Relaxed structures from a DFT study of PH2(tBu) adsorbed on hydroxylated α-Al2O3(0001), with 15.3 bridging OH per nm²

They can include metastable forms and reference structures, such as a clean host or a free molecule. Learned potentials proposed many of the starting structures, and made any amorphous part.

The free adsorbate (C4H11P), relaxed in r2SCAN+rVV10:
16
C4H11P
P 0.917 -1.66 0.481
H 0.318 -1.775 1.766
H 2.079 -1.025 1
C 0.022 0.983 1.016
C 0.018 -0.101 -0.058
C 0.716 0.412 -1.32
C -1.422 -0.5 -0.39
H -0.511 1.87 0.658
H -0.469 0.641 1.928
H 1.04 1.284 1.272
H 0.195 1.295 -1.7
H 0.722 -0.342 -2.11
H 1.751 0.697 -1.115
H -1.457 -1.271 -1.163
H -1.944 -0.878 0.491
H -1.973 0.371 -0.757

A slab (Al49C4H32O84P), relaxed in r2SCAN+rVV10 with the first 35 atoms held:
170
Lattice="12.5758 0 0 -6.2879 10.891 0 0 0 28" pbc="T T F"
Al 0.001 0 5
Al 8.085 1.556 5
Al 3.594 3.112 5
Al -0.897 4.668 5
Al 7.187 6.224 5
Al 2.696 7.78 5
Al -1.796 9.335 5
O 11.002 0.59 5.137
O 1.299 1.069 5.137
O 3.871 1.453 5.137
O 6.511 2.146 5.137
O 9.383 2.625 5.137
O -0.621 3.009 5.137
O 2.019 3.702 5.137
O 4.892 4.181 5.137
O 7.464 4.565 5.137
O -2.472 5.258 5.137
O 0.401 5.737 5.137
O 2.972 6.121 5.137
O 5.612 6.814 5.137
O -4.091 7.293 5.137
O -1.519 7.677 5.137
O 1.121 8.369 5.137
O 3.994 8.848 5.137
O 6.565 9.233 5.137
O -3.37 9.925 5.137
O -0.498 10.404 5.137
O 2.074 10.789 5.137
Al 5.391 1.038 6.002
Al 0.899 2.594 6.002
Al 8.984 4.149 6.002
Al 4.492 5.705 6.002
Al 0.001 7.261 6.002
Al -4.49 8.817 6.002
Al 3.594 10.373 6.002
Al 2.696 0.519 6.281
Al 10.78 2.075 6.281
Al 6.289 3.631 6.281
Al 1.797 5.187 6.281
Al -2.694 6.742 6.281
Al 5.39 8.298 6.281
Al 0.899 9.854 6.281
O 4.276 0.066 7.281
O 6.789 0.559 7.278
O 9.598 0.932 7.279
O -0.217 1.621 7.281
O 2.297 2.115 7.278
O 5.106 2.489 7.279
O 7.868 3.178 7.28
O 10.382 3.671 7.277
O 0.615 4.045 7.28
O 3.377 4.733 7.281
O 5.89 5.227 7.279
O 8.699 5.601 7.278
O -1.114 6.289 7.28
O 1.399 6.782 7.279
O 4.208 7.157 7.28
O 6.97 7.845 7.28
O -3.092 8.338 7.278
O -0.283 8.712 7.279
O 2.479 9.4 7.281
O 4.992 9.894 7.278
O -4.774 10.268 7.278
Al -6.287 10.89 8.149
Al 8.086 1.556 8.151
Al 3.594 3.11 8.151
Al -0.898 4.667 8.153
Al 7.188 6.222 8.15
Al 2.696 7.778 8.151
Al -1.794 9.334 8.151
Al 5.388 1.038 8.611
Al 0.894 2.595 8.612
Al 8.981 4.15 8.612
Al 4.489 5.706 8.612
Al -0.002 7.26 8.612
Al -4.492 8.818 8.61
Al 3.59 10.374 8.611
O 8.361 0.12 9.466
O 11.183 0.476 9.471
O 1.114 0.964 9.463
O 3.869 1.677 9.463
O 6.693 2.033 9.468
O 9.194 2.518 9.46
O -0.625 3.232 9.464
O 2.203 3.589 9.47
O 4.705 4.077 9.467
O 7.462 4.789 9.463
O -2.288 5.149 9.464
O 0.214 5.632 9.469
O 2.971 6.345 9.466
O 5.795 6.702 9.469
O 8.298 7.189 9.466
O -1.52 7.9 9.464
O 1.305 8.257 9.469
O 3.807 8.745 9.467
O 6.564 9.456 9.461
O -3.185 9.813 9.467
O -0.684 10.3 9.467
Al 2.698 0.518 10.384
Al 10.776 2.073 10.393
Al 6.29 3.629 10.385
Al 1.797 5.185 10.389
Al -2.693 6.74 10.385
Al 5.391 8.298 10.383
Al 0.898 9.853 10.386
Al 12.558 0.022 10.716
Al 8.063 1.576 10.722
Al 3.571 3.132 10.723
Al -0.922 4.683 10.727
Al 7.163 6.243 10.722
Al 2.673 7.8 10.722
Al -1.818 9.355 10.722
O 6.939 0.443 11.613
O 9.599 1.111 11.587
O -0.42 1.543 11.617
O 2.448 1.998 11.612
H 0.321 2.172 11.644
O 5.113 2.655 11.568
O 7.661 3.099 11.625
O 10.513 3.56 11.586
H 8.419 3.709 11.641
O 0.622 4.209 11.567
O 3.171 4.654 11.631
O 6.04 5.111 11.611
O 8.704 5.77 11.569
O -1.322 6.207 11.631
O 1.55 6.668 11.613
O 4.215 7.328 11.572
O 6.765 7.767 11.629
O -2.941 8.222 11.612
H 7.522 8.377 11.643
O -0.277 8.879 11.57
O 2.274 9.323 11.628
O 5.154 9.777 11.616
H 3.02 9.946 11.637
O -4.764 10.432 11.562
O -2.218 10.876 11.629
H 4.824 0.599 11.65
H 3.925 5.267 11.652
H -0.567 6.82 11.652
H 7.349 0.16 12.434
H 2.849 1.706 12.434
H 6.444 4.82 12.432
H 1.949 6.377 12.436
H -2.536 7.931 12.432
H 5.583 9.466 12.418
H 9.741 1.458 12.473
H 5.283 2.915 12.472
H -1.808 3.303 12.477
H 0.782 4.455 12.478
H 8.87 6.032 12.473
H 4.375 7.605 12.473
H -0.112 9.15 12.472
H -4.581 10.67 12.47
H -0.135 0.529 13.711
H 3.802 10.37 13.742
C -0.091 0.313 14.781
C 3.861 10.294 14.83
P 10.437 2.129 14.923
H 6.572 10.184 14.929
H 4.222 9.29 15.079
H 0.625 1.001 15.239
H 2.852 10.391 15.239
C 11.1 0.449 15.421
H -1.256 2.934 15.693
H 9.377 2.225 15.863
C 11.193 0.283 16.935
H 5.312 10.186 17.176
H 10.211 0.365 17.407
H 11.848 1.034 17.379

A slab (Al49C4H32O84P), relaxed in r2SCAN+rVV10 with the first 35 atoms held:
170
Lattice="12.5758 0 0 -6.2879 10.891 0 0 0 28" pbc="T T F"
Al 0.001 0 5
Al 8.085 1.556 5
Al 3.594 3.112 5
Al -0.897 4.668 5
Al 7.187 6.224 5
Al 2.696 7.78 5
Al -1.796 9.335 5
O 11.002 0.59 5.137
O 1.299 1.069 5.137
O 3.871 1.453 5.137
O 6.511 2.146 5.137
O 9.383 2.625 5.137
O -0.621 3.009 5.137
O 2.019 3.702 5.137
O 4.892 4.181 5.137
O 7.464 4.565 5.137
O -2.472 5.258 5.137
O 0.401 5.737 5.137
O 2.972 6.121 5.137
O 5.612 6.814 5.137
O -4.091 7.293 5.137
O -1.519 7.677 5.137
O 1.121 8.369 5.137
O 3.994 8.848 5.137
O 6.565 9.233 5.137
O -3.37 9.925 5.137
O -0.498 10.404 5.137
O 2.074 10.789 5.137
Al 5.391 1.038 6.002
Al 0.899 2.594 6.002
Al 8.984 4.149 6.002
Al 4.492 5.705 6.002
Al 0.001 7.261 6.002
Al -4.49 8.817 6.002
Al 3.594 10.373 6.002
Al 2.695 0.519 6.281
Al 10.78 2.075 6.281
Al 6.289 3.631 6.281
Al 1.797 5.187 6.281
Al -2.694 6.742 6.28
Al 5.391 8.299 6.281
Al 0.899 9.854 6.28
O 4.275 0.066 7.28
O 6.789 0.56 7.278
O 9.598 0.933 7.279
O -0.217 1.622 7.28
O 2.297 2.115 7.277
O 5.106 2.489 7.279
O 7.868 3.177 7.282
O 10.381 3.671 7.278
O 0.614 4.045 7.278
O 3.378 4.734 7.28
O 5.891 5.227 7.279
O 8.699 5.6 7.279
O -1.114 6.289 7.28
O 1.399 6.783 7.279
O 4.209 7.157 7.28
O 6.97 7.845 7.281
O -3.092 8.338 7.278
O -0.283 8.712 7.278
O 2.479 9.4 7.281
O 4.992 9.894 7.279
O -4.775 10.267 7.278
Al -1.796 9.334 8.148
Al 0.002 0 8.152
Al 8.086 1.554 8.151
Al 3.594 3.111 8.152
Al -0.897 4.666 8.15
Al 7.188 6.222 8.151
Al 2.697 7.778 8.151
Al 5.385 1.039 8.611
Al 0.897 2.594 8.611
Al 8.98 4.15 8.611
Al 4.489 5.705 8.612
Al -0.002 7.262 8.61
Al -4.494 8.818 8.612
Al 3.592 10.373 8.611
O 8.361 0.121 9.463
O 11.185 0.477 9.468
O 1.109 0.961 9.46
O 3.868 1.677 9.464
O 6.693 2.033 9.471
O 9.196 2.521 9.467
O -0.623 3.233 9.463
O 2.203 3.595 9.461
O 4.705 4.077 9.468
O 7.462 4.788 9.465
O -2.289 5.146 9.468
O 0.213 5.633 9.466
O 2.971 6.344 9.464
O 5.796 6.701 9.47
O 8.298 7.188 9.466
O -1.521 7.9 9.461
O 1.305 8.257 9.468
O 3.807 8.744 9.467
O 6.565 9.455 9.467
O -3.189 9.812 9.469
O -0.683 10.299 9.463
Al 2.691 0.518 10.394
Al 10.782 2.073 10.385
Al 6.288 3.629 10.388
Al 1.797 5.184 10.385
Al -2.694 6.742 10.383
Al 5.391 8.297 10.388
Al 0.901 9.853 10.384
Al 12.555 0.019 10.724
Al 8.063 1.577 10.723
Al 3.567 3.127 10.724
Al -0.921 4.688 10.722
Al 7.164 6.244 10.723
Al 2.673 7.799 10.722
Al -1.817 9.355 10.715
O 6.943 0.441 11.614
H 4.809 0.621 11.624
O 9.605 1.099 11.569
O -0.422 1.544 11.626
O 2.425 2.005 11.577
H 0.337 2.153 11.637
O 5.11 2.655 11.573
O 7.662 3.097 11.631
O -2.044 3.555 11.612
O 0.62 4.215 11.568
O 3.169 4.651 11.631
O 6.042 5.11 11.615
H 3.923 5.265 11.65
O 8.706 5.768 11.568
O -1.321 6.211 11.628
O 1.549 6.666 11.611
H -0.566 6.823 11.647
O 4.214 7.322 11.569
O 6.764 7.765 11.632
O -2.937 8.222 11.612
O -0.276 8.879 11.566
O 2.273 9.32 11.63
O 5.142 9.778 11.613
H 3.028 9.933 11.649
O -4.772 10.442 11.585
O -2.216 10.878 11.615
H 8.416 3.711 11.65
H 7.514 8.383 11.659
H 7.357 0.144 12.428
H -1.637 3.264 12.431
H 6.451 4.819 12.434
H 1.952 6.375 12.433
H -2.524 7.912 12.422
H 5.548 9.494 12.435
H 9.772 1.366 12.472
H 2.663 1.77 12.482
H 5.251 2.946 12.474
H 0.788 4.474 12.473
H 8.873 6.033 12.472
H 4.382 7.587 12.473
H -0.108 9.138 12.472
H -4.613 10.76 12.477
H 5.426 0.969 13.744
H -2.165 9.712 13.718
C 5.493 0.917 14.832
C -2.027 9.631 14.799
P 2.749 1.017 14.928
H -1.093 9.094 15.001
H 6.434 0.419 15.089
H 5.542 1.934 15.231
H -2.846 9.038 15.214
C 4.321 0.133 15.43
H 1.843 0.307 15.76
H 2.838 2.124 15.815
C 4.47 0.031 16.945
H -0.893 10.39 17.193
H 4.515 1.018 17.41
H -2.65 10.374 17.392

A slab (Al49C4H32O84P), relaxed in r2SCAN+rVV10 with the first 35 atoms held:
170
Lattice="12.5758 0 0 -6.2879 10.891 0 0 0 28" pbc="T T F"
Al 0.001 0 5
Al 8.085 1.556 5
Al 3.594 3.112 5
Al -0.897 4.668 5
Al 7.187 6.224 5
Al 2.696 7.78 5
Al -1.796 9.335 5
O 11.002 0.59 5.137
O 1.299 1.069 5.137
O 3.871 1.453 5.137
O 6.511 2.146 5.137
O 9.383 2.625 5.137
O -0.621 3.009 5.137
O 2.019 3.702 5.137
O 4.892 4.181 5.137
O 7.464 4.565 5.137
O -2.472 5.258 5.137
O 0.401 5.737 5.137
O 2.972 6.121 5.137
O 5.612 6.814 5.137
O -4.091 7.293 5.137
O -1.519 7.677 5.137
O 1.121 8.369 5.137
O 3.994 8.848 5.137
O 6.565 9.233 5.137
O -3.37 9.925 5.137
O -0.498 10.404 5.137
O 2.074 10.789 5.137
Al 5.391 1.038 6.002
Al 0.899 2.594 6.002
Al 8.984 4.149 6.002
Al 4.492 5.705 6.002
Al 0.001 7.261 6.002
Al -4.49 8.817 6.002
Al 3.594 10.373 6.002
Al 2.696 0.519 6.281
Al 10.78 2.075 6.281
Al 6.289 3.631 6.28
Al 1.797 5.187 6.281
Al -2.694 6.742 6.281
Al 5.39 8.299 6.281
Al 0.899 9.854 6.28
O 4.275 0.066 7.282
O 6.788 0.559 7.277
O 9.598 0.932 7.277
O -0.216 1.622 7.28
O 2.298 2.115 7.278
O 5.106 2.489 7.279
O 7.867 3.177 7.28
O 10.382 3.671 7.278
O 0.615 4.045 7.28
O 3.377 4.733 7.281
O 5.891 5.227 7.279
O 8.7 5.601 7.279
O -1.115 6.288 7.282
O 1.399 6.782 7.279
O 4.208 7.156 7.28
O 6.97 7.845 7.28
O -3.092 8.339 7.278
O -0.283 8.712 7.279
O 2.479 9.399 7.28
O 4.992 9.893 7.277
O -4.774 10.268 7.279
Al 8.086 1.554 8.149
Al 3.594 3.111 8.15
Al 0.001 -0.001 8.151
Al -0.897 4.665 8.154
Al 7.189 6.223 8.15
Al 2.696 7.778 8.151
Al -1.795 9.334 8.151
Al 5.387 1.038 8.611
Al 0.894 2.594 8.613
Al 8.981 4.149 8.61
Al 4.489 5.707 8.611
Al -0.002 7.26 8.612
Al -4.494 8.819 8.611
Al 3.592 10.373 8.611
O 8.357 0.117 9.457
O 11.188 0.477 9.464
O 1.114 0.965 9.465
O 3.87 1.678 9.465
O 6.692 2.031 9.47
O 9.196 2.517 9.459
O -0.625 3.232 9.465
O 2.204 3.59 9.468
O 4.707 4.078 9.467
O 7.463 4.79 9.464
O -2.29 5.145 9.471
O 0.213 5.631 9.468
O 2.97 6.344 9.465
O 5.796 6.702 9.469
O 8.299 7.19 9.466
O -1.52 7.901 9.464
O 1.304 8.256 9.469
O 3.807 8.743 9.466
O 6.564 9.456 9.464
O -3.186 9.814 9.47
O -0.684 10.3 9.467
Al 2.696 0.518 10.387
Al 10.777 2.069 10.393
Al 6.291 3.629 10.384
Al 1.796 5.185 10.387
Al -2.692 6.742 10.385
Al 5.391 8.299 10.387
Al 0.9 9.852 10.384
Al 12.554 0.023 10.722
Al 8.069 1.569 10.717
Al 3.572 3.132 10.72
Al -0.923 4.683 10.729
Al 7.164 6.246 10.72
Al 2.673 7.8 10.723
Al -1.818 9.357 10.722
O 6.946 0.443 11.619
O 9.606 1.1 11.558
O -0.421 1.542 11.625
O 2.45 2 11.612
H 0.328 2.161 11.648
O 5.112 2.662 11.579
O 7.674 3.101 11.612
O 10.52 3.556 11.606
H 8.439 3.702 11.608
O 0.622 4.209 11.567
O 3.172 4.653 11.63
O 6.046 5.11 11.616
H 3.922 5.272 11.648
O 8.705 5.777 11.574
O -1.32 6.209 11.63
O 1.549 6.667 11.611
H -0.564 6.82 11.649
O 4.214 7.322 11.569
O 6.763 7.766 11.63
O -2.938 8.223 11.614
O -0.276 8.881 11.569
O 2.274 9.323 11.627
O 5.14 9.779 11.607
H 3.026 9.941 11.645
O -4.768 10.434 11.568
O -2.218 10.878 11.631
H 4.822 0.602 11.658
H 7.513 8.385 11.651
H 7.371 0.139 12.426
H 2.853 1.711 12.434
H -1.714 3.246 12.449
H 6.461 4.826 12.435
H 1.945 6.379 12.436
H -2.525 7.934 12.431
H 5.528 9.504 12.44
H 9.758 1.324 12.483
H 5.24 2.976 12.474
H 0.79 4.455 12.476
H 8.857 6.087 12.467
H 4.384 7.585 12.473
H -0.111 9.153 12.471
H -4.604 10.7 12.473
H 6.954 2.256 13.74
H 8.47 4.28 13.747
C 6.857 2.333 14.825
C 8.331 4.356 14.827
P 9.563 1.91 14.948
H 7.463 4.995 15.023
H 5.98 2.95 15.054
H 6.671 1.337 15.236
H 9.209 4.848 15.255
C 8.103 2.973 15.445
H 9.309 0.803 15.802
H 10.537 2.473 15.815
C 7.949 3.087 16.958
H 7.082 3.712 17.197
H 7.794 2.109 17.418
H 8.828 3.543 17.417

A slab (Al49C4H32O84P), relaxed in r2SCAN+rVV10 with the first 35 atoms held:
170
Lattice="12.5758 0 0 -6.2879 10.891 0 0 0 28" pbc="T T F"
Al 0.001 0 5
Al 8.085 1.556 5
Al 3.594 3.112 5
Al -0.897 4.668 5
Al 7.187 6.224 5
Al 2.696 7.78 5
Al -1.796 9.335 5
O 11.002 0.59 5.137
O 1.299 1.069 5.137
O 3.871 1.453 5.137
O 6.511 2.146 5.137
O 9.383 2.625 5.137
O -0.621 3.009 5.137
O 2.019 3.702 5.137
O 4.892 4.181 5.137
O 7.464 4.565 5.137
O -2.472 5.258 5.137
O 0.401 5.737 5.137
O 2.972 6.121 5.137
O 5.612 6.814 5.137
O -4.091 7.293 5.137
O -1.519 7.677 5.137
O 1.121 8.369 5.137
O 3.994 8.848 5.137
O 6.565 9.233 5.137
O -3.37 9.925 5.137
O -0.498 10.404 5.137
O 2.074 10.789 5.137
Al 5.391 1.038 6.002
Al 0.899 2.594 6.002
Al 8.984 4.149 6.002
Al 4.492 5.705 6.002
Al 0.001 7.261 6.002
Al -4.49 8.817 6.002
Al 3.594 10.373 6.002
Al 2.696 0.519 6.281
Al 10.78 2.075 6.281
Al 6.288 3.631 6.281
Al 1.797 5.187 6.281
Al -2.695 6.743 6.281
Al 5.39 8.298 6.281
Al 0.899 9.854 6.281
O 4.275 0.066 7.282
O 6.789 0.559 7.278
O 9.598 0.933 7.279
O -0.216 1.621 7.281
O 2.297 2.115 7.279
O 5.106 2.488 7.278
O 7.868 3.177 7.281
O 10.381 3.671 7.279
O 0.614 4.045 7.279
O 3.376 4.734 7.279
O 5.89 5.227 7.277
O 8.699 5.601 7.28
O -1.115 6.289 7.282
O 1.398 6.783 7.279
O 4.207 7.157 7.278
O 6.971 7.846 7.28
O -3.092 8.339 7.279
O -0.284 8.712 7.28
O 2.478 9.401 7.28
O 4.992 9.895 7.279
O -4.774 10.268 7.28
Al 8.085 1.555 8.149
Al 3.595 3.112 8.151
Al -0.898 4.666 8.152
Al 7.186 6.223 8.152
Al 2.696 7.778 8.151
Al -1.795 9.334 8.152
Al -6.286 10.89 8.151
Al 5.386 1.039 8.612
Al 0.896 2.594 8.612
Al 8.978 4.151 8.612
Al 4.489 5.706 8.612
Al -0.004 7.262 8.612
Al -4.494 8.817 8.613
Al 3.591 10.374 8.611
O 8.36 0.122 9.462
O 11.185 0.478 9.47
O 1.111 0.965 9.468
O 3.869 1.676 9.468
O 6.691 2.033 9.471
O 9.197 2.521 9.465
O -0.623 3.233 9.464
O 2.201 3.589 9.468
O 4.701 4.072 9.46
O 7.459 4.789 9.463
O -2.29 5.145 9.472
O 0.213 5.633 9.467
O 2.97 6.345 9.463
O 5.796 6.708 9.459
O 8.298 7.188 9.469
O -1.522 7.9 9.466
O 1.303 8.258 9.469
O 3.806 8.745 9.466
O 6.563 9.457 9.464
O -3.187 9.813 9.471
O -0.685 10.3 9.467
Al 2.696 0.517 10.389
Al 10.781 2.074 10.386
Al 6.283 3.631 10.396
Al 1.798 5.185 10.385
Al -2.696 6.741 10.389
Al 5.39 8.296 10.385
Al 0.898 9.854 10.384
Al 12.553 0.02 10.723
Al 8.064 1.578 10.716
Al 3.57 3.131 10.722
Al -0.92 4.689 10.723
Al 7.16 6.24 10.723
Al 2.671 7.801 10.723
Al -1.819 9.356 10.724
O 6.944 0.443 11.613
O 9.602 1.102 11.571
O -0.422 1.541 11.631
O 2.445 1.998 11.612
O 5.106 2.663 11.588
O 7.662 3.1 11.617
O -2.039 3.553 11.616
H 8.396 3.737 11.625
O 0.621 4.212 11.569
O 3.171 4.656 11.626
O 6.013 5.119 11.57
H 3.93 5.265 11.634
O 8.702 5.764 11.572
O -1.321 6.209 11.632
O 1.549 6.667 11.612
O 4.212 7.327 11.569
O 6.761 7.762 11.631
O -2.942 8.221 11.615
O -0.277 8.881 11.57
O 2.272 9.323 11.629
O 5.142 9.778 11.612
H 3.027 9.935 11.649
O -4.769 10.433 11.57
O -2.22 10.877 11.633
H 4.819 0.603 11.662
H 0.333 2.154 11.65
H -0.567 6.823 11.652
H 7.515 8.377 11.651
H 7.362 0.135 12.421
H 2.852 1.714 12.434
H -1.622 3.259 12.43
H 1.956 6.375 12.431
H -2.538 7.932 12.436
H 5.544 9.488 12.434
H 9.764 1.377 12.474
H 5.25 2.998 12.475
H 0.788 4.481 12.472
H 6.23 4.912 12.487
H 8.847 6.041 12.477
H 4.379 7.588 12.473
H -0.113 9.151 12.473
H -4.603 10.7 12.473
H 7.302 1.962 13.727
H 8.926 3.891 13.79
C 7.391 1.862 14.81
C 8.982 3.794 14.876
P 6.303 4.366 14.938
H 8.205 1.164 15.034
H 9.818 3.126 15.113
H 6.467 1.426 15.2
H 9.214 4.774 15.304
C 7.687 3.219 15.455
H 5.285 3.865 15.792
H 6.608 5.463 15.788
C 7.796 3.084 16.971
H 8.621 2.412 17.226
H 6.881 2.672 17.401
H 7.989 4.049 17.444
